Relaxed point defects in HoSbTe3 (R-3m)

Each is one defect in a periodic cell, named by the atoms that it adds and removes. Nearby atoms may have rearranged, and its site needn't be the most stable one. Unless it was free, the lattice is the bulk crystal's, which may come from another functional.

Ho in place of one Te atom (Ho15Sb14Te41, charge -2, atomic moments summing to 0.6 μB), relaxed in r2SCAN+rVV10:
70
Lattice="-8.6216 -7.4665 0 2.1554 -11.1998 0 0 -2.4888 20.8684" pbc="T T T"
Te 0.051 -12.472 1.631
Te -4.261 -12.447 1.638
Te -6.44 -8.714 1.645
Te -6.456 -16.17 1.663
Te -2.096 -8.706 1.659
Te -4.302 -4.982 1.652
Te 0.016 -4.994 1.66
Ho -6.435 -18.673 3.237
Ho -6.427 -11.233 3.241
Ho -4.278 -7.486 3.228
Ho -2.137 -3.756 3.234
Ho -4.285 -14.913 3.264
Ho -2.074 -11.216 3.251
Ho 0.048 -7.482 3.302
Te -4.175 -9.984 5.137
Te -2.131 -13.733 5.219
Te -6.419 -13.64 5.217
Te 0.073 -9.964 5.238
Te -6.442 -6.233 5.177
Te -2.15 -6.23 5.227
Te -0.004 -2.498 5.152
Sb -4.143 -12.453 7.116
Sb -6.607 -8.697 7.101
Sb -1.983 -8.872 7.156
Sb 0.091 -5.037 7.202
Sb -4.307 -5.024 7.289
Sb -6.261 -16.515 7.714
Sb 0.448 -12.464 7.779
Te -6.48 -11.097 8.826
Te 0.052 -7.455 8.848
Te -4.243 -14.864 8.917
Te -2.066 -11.237 8.876
Te -4.523 -7.519 8.896
Te -2.129 -3.822 8.973
Ho -5.689 -19.081 9.789
Te 0.658 -10.077 11.097
Te -4.21 -17.42 11.947
Te -6.501 -13.673 11.896
Te -2.22 -13.582 11.971
Te -4.345 -10.01 11.999
Te -2.171 -6.291 11.993
Te 0.007 -2.455 11.964
Sb -0.341 -11.697 13.221
Sb -6.462 -16.241 13.36
Sb -4.419 -12.487 13.623
Sb -2.138 -9.218 13.639
Sb -6.575 -8.757 13.647
Sb -0.089 -5.115 13.574
Sb -1.962 -16.12 13.715
Te -6.62 -18.578 15.612
Te -4.46 -14.909 15.599
Te -0.095 -14.857 15.617
Te -0.086 -7.409 15.631
Te -6.578 -11.103 15.674
Te -4.436 -7.386 15.689
Te -2.448 -11.132 15.838
Ho -4.441 -17.38 17.584
Ho -2.297 -13.717 17.613
Ho -6.59 -13.648 17.6
Ho -0.113 -9.89 17.625
Ho -2.262 -6.156 17.576
Ho -0.11 -2.405 17.582
Ho -4.469 -9.844 17.736
Te -2.277 -16.158 19.215
Te -6.583 -16.116 19.213
Te -4.425 -12.415 19.206
Te -0.144 -12.411 19.162
Te -2.236 -8.62 19.239
Te -0.107 -4.889 19.177
Te -6.669 -8.616 19.254

Sb in place of one Te atom (Ho32Sb33Te95, charge -1), relaxed in r2SCAN+rVV10:
160
Lattice="-17.2432 0 0 -8.6216 -14.933 0 -8.6216 4.9777 20.8684" pbc="T T T"
Te -21.558 -12.451 1.679
Te -17.235 -12.445 1.671
Te -12.915 -12.448 1.679
Te -8.614 -12.445 1.67
Te -19.393 -8.71 1.672
Te -15.08 -8.71 1.671
Te -10.773 -8.712 1.67
Te -6.455 -8.714 1.67
Te -17.237 -4.964 1.68
Te -12.93 -4.981 1.67
Te -8.615 -4.975 1.661
Te -4.3 -4.979 1.669
Te -15.085 -1.243 1.671
Te -10.771 -1.239 1.669
Te -6.46 -1.238 1.671
Te -2.147 -1.242 1.671
Ho -23.718 -11.201 3.269
Ho -19.401 -11.206 3.251
Ho -15.08 -11.205 3.253
Ho -10.76 -11.199 3.267
Ho -21.556 -7.465 3.253
Ho -17.24 -7.462 3.252
Ho -12.925 -7.467 3.253
Ho -8.617 -7.465 3.256
Ho -19.404 -3.725 3.268
Ho -15.076 -3.726 3.267
Ho -10.773 -3.735 3.256
Ho -6.464 -3.736 3.257
Ho -17.241 -0.001 3.265
Ho -12.935 -0.015 3.269
Ho -8.62 -0.007 3.253
Ho -4.304 -0.013 3.267
Te -21.55 -9.957 5.238
Te -17.242 -9.955 5.229
Te -12.931 -9.958 5.236
Te -8.616 -9.918 5.217
Te -23.704 -6.224 5.244
Te -19.395 -6.222 5.237
Te -15.087 -6.223 5.236
Te -10.778 -6.225 5.242
Te -17.24 -2.487 5.247
Te -12.899 -2.509 5.22
Te -8.619 -2.485 5.242
Te -4.339 -2.508 5.22
Te -19.394 1.244 5.247
Te -15.089 1.242 5.247
Te -10.776 1.245 5.236
Te -6.464 1.245 5.237
Sb -23.725 -8.734 7.25
Sb -10.767 -8.74 7.247
Sb -21.546 -4.961 7.249
Sb -12.949 -4.963 7.248
Sb -10.804 -1.247 7.249
Sb -6.444 -1.248 7.249
Sb -21.573 -12.455 7.265
Sb -17.251 -12.456 7.261
Sb -12.926 -12.458 7.264
Sb -19.412 -8.709 7.263
Sb -15.084 -8.709 7.261
Sb -17.248 -4.969 7.264
Sb -8.625 -4.981 7.253
Sb -25.872 -12.574 7.385
Sb -19.291 -1.184 7.383
Sb -15.198 -1.188 7.387
Te -28.033 -11.218 8.922
Te -23.708 -11.214 8.92
Te -19.403 -11.205 8.904
Te -15.096 -11.206 8.9
Te -25.87 -7.485 8.898
Te -21.559 -7.473 8.902
Te -17.248 -7.479 8.903
Te -12.934 -7.477 8.899
Te -23.705 -3.736 8.898
Te -19.394 -3.742 8.918
Te -15.102 -3.743 8.922
Te -10.791 -3.737 8.897
Te -21.555 0 8.92
Te -12.939 0 8.922
Te -8.625 -0.009 8.898
Sb -17.246 -0.008 9.093
Te -25.856 -9.948 11.96
Te -21.541 -9.946 11.962
Te -17.234 -9.949 11.963
Te -12.927 -9.946 11.964
Te -23.701 -6.216 11.963
Te -19.39 -6.22 11.962
Te -15.078 -6.221 11.962
Te -10.768 -6.216 11.963
Te -21.547 -2.484 11.959
Te -17.235 -2.488 11.957
Te -12.922 -2.484 11.959
Te -8.612 -2.482 11.963
Te -19.394 1.251 11.957
Te -15.073 1.253 11.959
Te -10.764 1.252 11.963
Te -6.46 1.253 11.962
Sb -28.013 -8.71 13.609
Sb -23.698 -8.711 13.609
Sb -19.388 -8.71 13.612
Sb -15.081 -8.71 13.612
Sb -25.856 -4.976 13.611
Sb -21.543 -4.977 13.609
Sb -17.233 -4.981 13.607
Sb -12.925 -4.978 13.609
Sb -23.701 -1.241 13.609
Sb -19.391 -1.244 13.602
Sb -15.079 -1.244 13.603
Sb -10.768 -1.241 13.609
Sb -21.547 2.492 13.607
Sb -17.235 2.491 13.603
Sb -12.921 2.492 13.608
Sb -8.613 2.492 13.611
Te -25.863 -7.469 15.639
Te -21.554 -7.469 15.638
Te -17.243 -7.47 15.643
Te -12.93 -7.468 15.639
Te -23.707 -3.735 15.639
Te -19.397 -3.733 15.637
Te -15.087 -3.733 15.638
Te -10.776 -3.735 15.64
Te -21.55 -0.003 15.637
Te -17.242 -0.003 15.635
Te -12.934 -0.004 15.638
Te -8.621 -0.004 15.639
Te -19.395 3.73 15.637
Te -15.089 3.729 15.637
Te -10.775 3.731 15.641
Te -6.466 3.729 15.642
Ho -30.174 -9.957 17.621
Ho -25.863 -9.957 17.623
Ho -21.554 -9.957 17.621
Ho -17.242 -9.957 17.622
Ho -28.019 -6.223 17.623
Ho -23.707 -6.223 17.623
Ho -19.397 -6.222 17.621
Ho -15.087 -6.222 17.621
Ho -25.863 -2.489 17.623
Ho -21.551 -2.489 17.623
Ho -17.242 -2.488 17.624
Ho -12.932 -2.489 17.624
Ho -23.707 1.242 17.622
Ho -19.395 1.243 17.623
Ho -15.089 1.243 17.623
Ho -10.777 1.243 17.621
Te -32.331 -8.714 19.203
Te -28.023 -8.716 19.206
Te -23.71 -8.715 19.205
Te -19.403 -8.713 19.204
Te -30.178 -4.982 19.206
Te -25.867 -4.981 19.206
Te -21.554 -4.982 19.206
Te -17.245 -4.98 19.205
Te -28.022 -1.247 19.206
Te -23.711 -1.249 19.207
Te -19.401 -1.247 19.207
Te -15.09 -1.247 19.207
Te -25.867 2.482 19.203
Te -21.555 2.485 19.205
Te -17.245 2.486 19.207
Te -12.936 2.485 19.204
